Relaxed structures from a DFT study of the Al vacancy at the threading mixed (a+c) dislocation in AlN (P63mc)

They can include metastable forms and reference structures, such as a clean host or a free molecule. Learned potentials proposed many of the starting structures, and made any amorphous part.

The defect in the dipole's cell (Al335N336, charge -1), relaxed in r2SCAN:
671
Lattice="18.421 -18.8895 1.8583 18.7425 18.8895 -2.6399 0 0 9.9566" pbc="T T T"
N 21.316 8.982 -1.51
N 16.704 11.741 -1.472
N 22.889 11.658 -1.54
N 19.827 11.698 -1.424
N 15.293 14.499 -1.378
Al 27.483 7.271 -1.344
Al 25.937 9.863 -1.252
N 18.455 14.419 -1.258
N 21.546 14.378 -1.287
Al 13.498 9.947 -1.141
Al 15.117 7.206 -0.988
Al 24.441 7.213 -1.04
Al 22.876 9.875 -0.984
Al 24.456 12.524 -1.016
N 20.374 17.098 -0.995
N 17.289 17.151 -0.993
Al 26.075 4.59 -0.927
Al 18.268 7.214 -0.869
Al 21.377 7.202 -0.884
Al 16.656 9.922 -0.935
Al 19.788 9.897 -0.882
Al 15.135 12.659 -0.936
Al 16.848 4.515 -0.782
Al 23.05 4.522 -0.791
Al 18.294 12.603 -0.798
Al 21.4 12.572 -0.822
Al 34.504 0.979 -0.688
Al 27.922 2.116 -0.666
Al 19.975 4.517 -0.742
Al 31.502 1.209 -0.65
Al 18.7 1.818 -0.558
Al 21.798 1.817 -0.568
Al 24.888 1.853 -0.62
N 31.717 4.58 -0.607
Al 16.936 15.336 -0.618
Al 20.052 15.286 -0.589
Al 29.58 -0.413 -0.484
Al 23.608 -0.877 -0.345
Al 26.68 -0.788 -0.344
Al 33.33 3.71 -0.296
Al 18.882 18.013 -0.303
Al 25.466 -3.555 -0.076
Al 9.437 0.454 -0.075
N 30.386 -4.29 -0.011
Al 6.542 0.779 0.043
Al 3.483 0.869 0.04
N 7.083 4.416 -0.026
Al 28.664 -3.442 0.137
Al 27.193 -6.235 0.209
Al 13.18 -3.68 0.228
N 28.962 4.682 0.293
N 8.83 7.102 0.306
Al 5.411 3.54 0.37
Al 30.461 3.724 0.495
N 10.37 4.272 0.483
N 27.466 7.255 0.534
N 10.406 9.921 0.471
Al 30.356 -6.12 0.562
N 8.711 -4.662 0.629
Al 8.608 3.435 0.594
N 25.907 9.88 0.634
Al 11.765 -6.369 0.696
Al 7.185 6.21 0.694
N 11.966 7.117 0.663
N 7.166 -7.272 0.797
N 24.434 7.207 0.845
N 13.522 9.946 0.777
N 32.626 -1.604 0.887
Al 29.049 6.381 0.931
N 15.133 7.192 0.925
N 22.858 9.886 0.908
N 24.412 12.559 0.872
Al 10.249 -9.009 0.971
Al 10.267 -3.876 0.994
N 13.687 4.411 0.975
N 26.135 4.553 0.961
Al 10.359 6.127 1.048
N 18.281 7.206 1.036
N 21.382 7.197 1.013
N 16.667 9.923 0.973
N 19.785 9.903 1.018
N 15.155 12.671 0.974
Al 32.221 -3.413 1.091
N 16.87 4.494 1.127
N 23.08 4.506 1.101
Al 27.485 9.01 1.069
N 18.284 12.62 1.105
N 21.372 12.595 1.075
Al 8.739 -6.411 1.202
N 5.812 -4.574 1.164
N 34.515 1.026 1.215
N 31.512 1.297 1.21
N 27.974 2.03 1.218
N 19.997 4.503 1.16
Al 11.937 8.977 1.207
N 12.507 1.611 1.335
N 15.617 1.762 1.326
N 18.719 1.799 1.345
N 21.815 1.8 1.333
N 24.902 1.825 1.275
N 20.009 15.319 1.312
N 16.901 15.36 1.288
N 29.545 -0.471 1.37
Al 13.56 6.26 1.429
Al 26.008 6.35 1.372
Al 24.418 8.983 1.396
Al 13.515 11.791 1.37
N 7.787 -1.966 1.494
N 26.675 -0.813 1.541
Al 15.078 9.025 1.47
Al 22.909 11.652 1.548
N 4.714 -1.836 1.594
N 11.322 -1.328 1.633
N 14.358 -0.995 1.639
N 17.448 -0.919 1.579
N 20.536 -0.909 1.554
N 23.62 -0.897 1.554
Al 34.241 -0.799 1.575
Al 12.171 3.439 1.551
Al 27.788 3.837 1.604
N 33.349 3.788 1.584
Al 16.724 6.315 1.613
Al 22.951 6.304 1.587
Al 18.226 9.013 1.595
Al 21.339 8.989 1.573
Al 16.689 11.73 1.598
N 18.845 18.054 1.596
N 22.303 -14.388 1.686
N 19.177 -14.341 1.675
Al 7.373 -3.747 1.724
Al 15.335 3.583 1.731
Al 24.67 3.633 1.7
Al 19.855 6.31 1.659
Al 19.825 11.689 1.655
Al 15.25 14.465 1.69
N 16.109 -14.273 1.767
N 20.912 -11.688 1.842
N 19.248 -3.617 1.761
N 22.352 -3.617 1.753
N 25.49 -3.58 1.832
Al 31.309 -0.516 1.764
N 9.412 0.486 1.789
Al 18.472 3.612 1.797
Al 21.582 3.61 1.789
Al 18.429 14.397 1.815
Al 21.531 14.357 1.796
Al 18.83 -17.977 1.909
N 17.806 -11.651 1.908
N 24.067 -11.735 1.921
N 19.416 -8.995 1.932
N 22.541 -9.018 1.927
N 17.836 -6.314 1.948
N 20.937 -6.318 1.875
N 24.067 -6.316 1.928
N 16.177 -3.635 1.862
N 6.551 0.818 1.934
N 3.503 0.897 1.939
Al 26.53 1.024 1.93
Al 4.38 -3.644 1.974
N 28.685 -3.456 2.029
Al 14.136 0.834 2.017
Al 17.213 0.897 2.005
Al 20.306 0.906 2
Al 23.41 0.923 1.981
Al 29.684 1.52 1.988
Al 33.046 2.005 1.967
N 14.721 -11.637 2.138
N 16.321 -8.992 2.087
N 25.691 -9.022 2.063
N 27.221 -6.249 2.119
N 13.154 -3.756 2.095
Al 17.266 17.13 2.084
Al 20.346 17.076 2.081
Al 17.615 -15.254 2.22
Al 20.701 -15.294 2.176
N 14.775 -6.341 2.165
Al 19.03 -1.804 2.221
Al 22.12 -1.798 2.209
Al 25.219 -1.746 2.234
Al 28.308 -1.594 2.211
Al 11.172 0.524 2.179
Al 15.955 -1.825 2.286
Al 9.484 -1.486 2.33
Al 6.331 -1.017 2.27
Al 3.225 -0.923 2.317
N 30.407 3.538 2.289
N 5.434 3.575 2.278
Al 19.344 -12.584 2.401
Al 22.454 -12.616 2.402
N 13.257 -8.97 2.409
Al 17.743 -4.512 2.449
Al 20.822 -4.507 2.385
Al 23.95 -4.489 2.421
Al 12.902 -1.967 2.394
Al 16.279 -12.551 2.545
Al 20.97 -9.904 2.489
Al 19.4 -7.204 2.51
Al 22.507 -7.209 2.495
N 30.405 -6.129 2.486
N 8.618 3.436 2.482
N 11.705 -11.587 2.616
Al 17.881 -9.889 2.573
Al 24.098 -9.927 2.551
Al 25.652 -7.186 2.614
N 11.714 -6.339 2.575
Al 14.72 -4.554 2.644
Al 27.138 -4.389 2.58
Al 8.183 1.594 2.642
Al 5.098 1.744 2.639
Al 2.014 1.804 2.627
Al 31.916 4.581 2.568
N 7.214 6.228 2.604
Al 16.335 -7.216 2.666
Al 14.814 -9.886 2.816
Al 27.243 -9.942 2.757
N 10.144 -3.658 2.765
N 29.024 6.221 2.828
Al 13.239 -12.555 2.868
N 10.205 -8.99 2.851
Al 28.801 -7.11 2.879
N 27.446 8.945 2.949
Al 13.294 -7.214 2.987
N 32.163 -3.438 2.97
Al 7.084 4.377 3.037
N 10.417 6.127 2.971
N 8.688 -6.361 3.08
Al 11.704 -4.554 3.094
Al 30.423 -4.281 3.085
N 11.972 8.962 3.124
Al 11.788 -9.864 3.237
N 25.96 6.311 3.247
N 13.588 6.244 3.34
N 24.381 8.961 3.284
N 13.542 11.793 3.286
Al 10.264 -7.249 3.443
N 12.149 3.452 3.442
Al 8.801 7.091 3.366
N 15.096 9.02 3.381
N 22.893 11.654 3.438
N 34.218 -0.752 3.469
N 27.745 3.755 3.515
N 16.721 6.3 3.519
N 22.915 6.279 3.481
N 18.224 9.011 3.498
N 21.321 8.98 3.469
Al 10.379 9.918 3.532
N 16.703 11.745 3.508
N 7.278 -3.664 3.591
N 31.299 -0.518 3.629
N 15.314 3.563 3.638
N 24.626 3.595 3.588
Al 10.426 4.303 3.572
N 19.832 6.293 3.559
Al 27.56 7.173 3.59
N 19.828 11.697 3.554
N 15.284 14.511 3.606
Al 8.831 -4.626 3.744
N 18.44 3.589 3.702
N 21.542 3.582 3.689
Al 11.95 7.13 3.723
Al 25.957 9.834 3.721
N 18.454 14.42 3.72
N 21.546 14.376 3.691
N 18.851 -17.948 3.809
N 26.468 0.973 3.836
Al 29.556 4.43 3.778
Al 13.499 9.949 3.837
Al 7.221 -7.26 3.895
N 4.318 -3.601 3.866
N 14.11 0.801 3.913
N 17.178 0.866 3.905
N 20.264 0.876 3.902
N 23.361 0.89 3.886
N 29.567 1.33 3.859
N 32.998 2.069 3.852
Al 24.467 7.203 3.939
Al 32.63 -1.629 3.988
Al 13.665 4.455 4.035
Al 26.156 4.584 4.001
Al 15.118 7.206 3.99
Al 16.656 9.924 4.043
Al 22.884 9.869 3.993
Al 24.463 12.514 3.96
Al 15.132 12.666 4.042
N 20.376 17.098 3.984
N 17.294 17.155 3.988
N 20.722 -15.265 4.081
N 17.633 -15.221 4.119
N 18.99 -1.834 4.121
N 22.081 -1.829 4.11
N 25.179 -1.79 4.136
N 28.24 -1.681 4.084
N 11.156 0.556 4.054
Al 18.272 7.214 4.109
Al 21.387 7.199 4.093
Al 19.791 9.895 4.096
N 15.915 -1.862 4.183
N 9.427 -1.38 4.233
N 6.277 -0.964 4.173
N 3.176 -0.879 4.218
Al 16.852 4.515 4.196
Al 19.987 4.516 4.235
Al 23.089 4.515 4.177
Al 18.294 12.604 4.18
Al 21.403 12.57 4.156
N 19.351 -12.56 4.299
N 22.47 -12.592 4.305
Al 5.827 -4.598 4.261
N 17.703 -4.535 4.344
N 20.794 -4.527 4.285
N 23.932 -4.514 4.328
N 12.883 -2.021 4.274
Al 34.467 1.011 4.286
Al 27.947 2.023 4.306
N 16.277 -12.514 4.433
N 20.968 -9.893 4.39
N 19.379 -7.208 4.407
N 22.5 -7.216 4.4
Al 31.392 1.273 4.358
Al 12.507 1.676 4.405
Al 15.602 1.792 4.4
Al 18.701 1.818 4.42
Al 21.798 1.819 4.412
Al 24.892 1.855 4.367
N 31.681 4.751 4.383
Al 16.934 15.34 4.358
Al 20.053 15.286 4.388
Al 17.36 -17.036 4.518
N 17.867 -9.873 4.466
N 24.11 -9.922 4.459
N 25.661 -7.202 4.527
N 14.659 -4.586 4.529
N 27.135 -4.431 4.498
Al 29.59 -0.511 4.487
N 8.136 1.655 4.534
N 1.972 1.845 4.526
N 5.059 1.79 4.538
N 16.297 -7.22 4.556
Al 7.735 -2.041 4.592
Al 20.52 -0.89 4.631
Al 23.608 -0.875 4.632
Al 26.686 -0.793 4.633
N 13.226 -12.517 4.729
N 27.271 -9.954 4.674
N 14.787 -9.87 4.701
Al 4.682 -1.867 4.671
Al 11.291 -1.21 4.729
Al 14.345 -0.953 4.714
Al 17.434 -0.896 4.656
Al 33.191 3.766 4.739
Al 18.884 18.013 4.675
Al 19.205 -14.373 4.759
Al 22.319 -14.416 4.76
N 28.832 -7.135 4.797
Al 19.238 -3.599 4.838
Al 22.337 -3.598 4.825
Al 16.152 -14.315 4.877
Al 20.923 -11.701 4.92
N 13.236 -7.239 4.871
Al 16.177 -3.61 4.946
Al 25.474 -3.555 4.898
Al 9.437 0.454 4.905
Al 17.838 -11.667 4.997
Al 24.061 -11.747 4.988
Al 19.426 -8.995 5.013
Al 22.535 -9.016 5
Al 17.844 -6.302 5.03
Al 20.931 -6.306 4.952
Al 24.052 -6.301 5
N 11.621 -4.636 4.963
N 30.389 -4.276 4.983
Al 6.541 0.78 5.022
Al 3.478 0.871 5.018
N 7.08 4.415 4.953
N 11.738 -9.897 5.116
Al 25.671 -9.021 5.129
Al 28.671 -3.412 5.143
Al 14.777 -11.656 5.228
Al 16.351 -8.991 5.174
Al 27.196 -6.231 5.184
Al 13.179 -3.684 5.207
N 10.205 -7.29 5.323
Al 14.796 -6.326 5.259
Al 5.407 3.54 5.348
N 8.829 7.1 5.284
N 10.405 9.915 5.449
Al 13.303 -8.997 5.503
Al 30.357 -6.117 5.541
N 10.369 4.272 5.461
N 27.461 7.215 5.471
N 8.712 -4.676 5.605
Al 8.607 3.434 5.572
N 11.966 7.115 5.641
N 25.906 9.871 5.605
Al 11.797 -11.661 5.718
Al 11.766 -6.38 5.674
Al 7.183 6.208 5.672
N 7.175 -7.292 5.776
N 29.177 4.513 5.764
N 24.434 7.21 5.828
N 13.522 9.944 5.755
N 24.413 12.556 5.848
N 32.639 -1.573 5.89
N 26.056 4.572 5.873
Al 29.045 6.395 5.921
N 15.133 7.191 5.903
N 22.857 9.886 5.885
Al 10.266 -9.036 5.954
Al 10.268 -3.89 5.968
N 13.687 4.411 5.953
Al 10.359 6.126 6.025
N 18.28 7.206 6.014
N 21.38 7.198 5.989
Al 27.48 8.986 6.024
N 16.667 9.923 5.951
N 19.784 9.903 5.996
N 15.152 12.671 5.952
N 5.815 -4.582 6.142
Al 32.209 -3.384 6.073
N 16.869 4.494 6.104
N 19.995 4.503 6.136
N 23.071 4.502 6.073
N 18.284 12.618 6.083
N 21.372 12.595 6.052
Al 8.745 -6.426 6.18
N 34.51 1.032 6.187
N 27.986 1.939 6.177
Al 11.937 8.975 6.185
N 29.59 -0.766 6.29
N 31.446 1.336 6.257
N 12.507 1.611 6.314
N 15.618 1.762 6.304
N 18.72 1.799 6.324
N 21.818 1.799 6.314
N 24.92 1.825 6.274
Al 26.003 6.346 6.349
Al 13.514 11.788 6.347
N 20.008 15.317 6.29
N 16.901 15.355 6.264
N 17.313 -16.989 6.413
Al 27.574 3.705 6.437
Al 13.56 6.26 6.407
Al 15.078 9.024 6.448
Al 24.416 8.984 6.374
N 7.789 -1.972 6.471
N 20.537 -0.91 6.532
N 23.622 -0.901 6.531
N 26.688 -0.849 6.532
Al 12.17 3.439 6.529
Al 21.338 8.988 6.55
Al 22.909 11.652 6.526
N 4.715 -1.839 6.572
N 11.324 -1.325 6.612
N 14.36 -0.994 6.616
N 17.449 -0.919 6.557
Al 34.245 -0.795 6.555
N 33.267 3.804 6.61
Al 16.724 6.315 6.59
Al 19.853 6.31 6.636
Al 22.946 6.303 6.558
Al 18.225 9.013 6.572
Al 16.688 11.729 6.575
Al 19.825 11.688 6.632
N 18.841 18.05 6.575
N 22.296 -14.389 6.665
N 19.157 -14.342 6.658
Al 7.376 -3.754 6.701
N 19.248 -3.616 6.739
N 22.35 -3.619 6.731
Al 15.335 3.583 6.708
Al 24.643 3.635 6.692
Al 15.248 14.462 6.662
N 16.056 -14.278 6.77
N 20.906 -11.69 6.821
N 16.177 -3.633 6.839
N 25.484 -3.596 6.808
Al 31.261 -0.489 6.752
N 9.411 0.484 6.768
Al 18.47 3.613 6.775
Al 21.574 3.609 6.766
Al 18.429 14.395 6.792
Al 21.531 14.356 6.773
Al 18.817 -17.971 6.885
N 17.796 -11.65 6.889
N 24.064 -11.737 6.899
N 19.413 -8.996 6.911
N 22.538 -9.021 6.906
N 17.836 -6.311 6.925
N 20.935 -6.319 6.853
N 24.063 -6.322 6.907
N 6.551 0.816 6.912
N 3.502 0.896 6.917
Al 26.555 0.98 6.927
Al 29.756 1.955 6.921
Al 33.054 1.995 6.919
N 25.688 -9.03 7.041
Al 4.382 -3.648 6.951
Al 14.136 0.835 6.995
Al 17.213 0.897 6.983
Al 20.307 0.905 6.979
Al 23.414 0.918 6.958
N 30.025 3.929 6.964
N 14.707 -11.605 7.12
N 16.32 -8.983 7.065
N 14.773 -6.337 7.143
N 27.213 -6.271 7.096
N 13.153 -3.754 7.074
N 28.666 -3.519 7.054
Al 17.261 17.119 7.059
Al 20.345 17.072 7.059
Al 20.689 -15.293 7.155
Al 17.579 -15.249 7.203
Al 19.03 -1.804 7.199
Al 22.12 -1.799 7.187
Al 25.217 -1.763 7.209
Al 28.325 -1.654 7.222
Al 6.334 -1.02 7.248
Al 11.171 0.523 7.157
Al 15.956 -1.824 7.264
Al 9.488 -1.497 7.309
Al 3.227 -0.925 7.295
N 5.431 3.574 7.255
Al 19.334 -12.585 7.38
Al 22.45 -12.618 7.38
N 13.249 -8.961 7.386
Al 17.743 -4.51 7.427
Al 20.821 -4.508 7.362
Al 23.943 -4.496 7.398
Al 12.904 -1.965 7.371
Al 31.738 4.596 7.409
Al 16.254 -12.543 7.518
Al 20.967 -9.906 7.468
Al 24.095 -9.931 7.529
Al 19.399 -7.204 7.488
Al 22.504 -7.212 7.474
N 30.405 -6.142 7.461
N 8.616 3.435 7.46
N 11.672 -11.563 7.598
Al 17.876 -9.888 7.551
Al 16.335 -7.211 7.644
Al 25.645 -7.197 7.592
N 11.708 -6.334 7.553
Al 14.72 -4.551 7.621
Al 27.114 -4.426 7.562
Al 8.183 1.592 7.62
Al 5.098 1.743 7.617
Al 2.013 1.803 7.604
N 7.212 6.227 7.582
Al 27.242 -9.945 7.735
N 10.14 -3.653 7.737
Al 14.811 -9.869 7.796
N 10.194 -8.983 7.832
N 28.928 6.443 7.776
Al 13.215 -12.515 7.872
Al 28.799 -7.118 7.856
N 10.416 6.127 7.949
N 27.414 8.994 7.914
Al 13.29 -7.205 7.964
Al 30.405 -4.293 8.048
N 32.155 -3.431 7.952
Al 7.083 4.376 8.014
N 8.683 -6.357 8.057
Al 11.701 -4.548 8.072
N 11.971 8.962 8.102
Al 11.779 -9.845 8.216
N 25.94 6.32 8.244
N 27.469 3.68 8.285
N 13.587 6.244 8.318
Al 8.8 7.09 8.344
N 24.372 8.971 8.265
N 13.542 11.79 8.266
Al 10.257 -7.244 8.424
N 34.206 -0.766 8.45
N 12.148 3.452 8.42
Al 28.971 4.717 8.41
N 15.095 9.019 8.359
N 16.718 6.3 8.497
N 19.826 6.293 8.537
N 22.898 6.281 8.455
N 18.223 9.011 8.476
Al 10.378 9.917 8.51
N 7.277 -3.664 8.568
N 31.256 -0.513 8.626
N 15.311 3.563 8.616
N 24.567 3.603 8.589
Al 10.426 4.303 8.551
Al 8.83 -4.623 8.724
N 18.433 3.588 8.68
N 21.521 3.579 8.667
Al 11.949 7.13 8.701
N 18.847 -17.946 8.787
N 4.318 -3.603 8.844
N 26.501 0.97 8.832
N 29.691 1.642 8.849
N 33.063 2.035 8.797
Al 7.221 -7.266 8.87
Al 32.6 -1.651 8.938
N 14.11 0.802 8.891
N 17.177 0.866 8.883
N 20.263 0.873 8.881
N 23.363 0.882 8.859
N 11.155 0.556 9.033
Al 13.664 4.455 9.014
N 20.714 -15.265 9.058
N 17.608 -15.219 9.1
N 18.99 -1.835 9.099
N 22.082 -1.83 9.089
N 25.183 -1.793 9.111
N 28.28 -1.647 9.11
Al 5.827 -4.6 9.238
N 15.915 -1.861 9.161
N 9.428 -1.382 9.213
N 6.277 -0.965 9.151
N 3.176 -0.881 9.196
N 19.342 -12.56 9.278
N 22.466 -12.593 9.283
N 17.703 -4.535 9.322
N 20.793 -4.528 9.264
N 23.929 -4.515 9.307
N 12.884 -2.018 9.251
N 16.254 -12.508 9.406
N 17.862 -9.874 9.444
N 20.966 -9.894 9.368
N 24.108 -9.923 9.438
N 19.377 -7.209 9.385
N 22.498 -7.217 9.378
Al 12.507 1.676 9.383
Al 15.602 1.793 9.378
Al 17.36 -17.035 9.496
N 16.296 -7.218 9.535
N 25.658 -7.204 9.506
N 14.66 -4.582 9.506
N 27.119 -4.437 9.478
N 8.136 1.655 9.512
N 1.979 1.844 9.504
N 5.062 1.79 9.516
Al 7.735 -2.042 9.57
Al 4.683 -1.869 9.648
Al 17.435 -0.895 9.635
Al 20.52 -0.891 9.61
Al 19.195 -14.373 9.734
Al 22.316 -14.416 9.737
N 27.269 -9.955 9.652
N 14.778 -9.864 9.684
Al 11.292 -1.21 9.707
Al 14.346 -0.952 9.692
Al 16.121 -14.31 9.839
N 13.176 -12.484 9.761
N 13.236 -7.224 9.848
N 28.829 -7.136 9.775
Al 19.237 -3.6 9.817
Al 22.335 -3.599 9.805
Al 20.919 -11.702 9.897
Al 20.93 -6.307 9.93
N 11.617 -4.625 9.941
Al 16.178 -3.608 9.924
Al 17.827 -11.669 9.971
Al 24.059 -11.747 9.967
Al 19.424 -8.996 9.991
Al 22.534 -9.017 9.979
Al 17.844 -6.302 10.008
Al 24.05 -6.302 9.979
N 11.729 -9.848 10.095
Al 25.67 -9.023 10.108
Al 14.765 -11.652 10.21
Al 16.349 -8.991 10.153
Al 14.798 -6.32 10.238
N 10.198 -7.267 10.303
Al 13.304 -8.977 10.484
Al 11.768 -11.586 10.71
N 17.332 -16.996 11.393
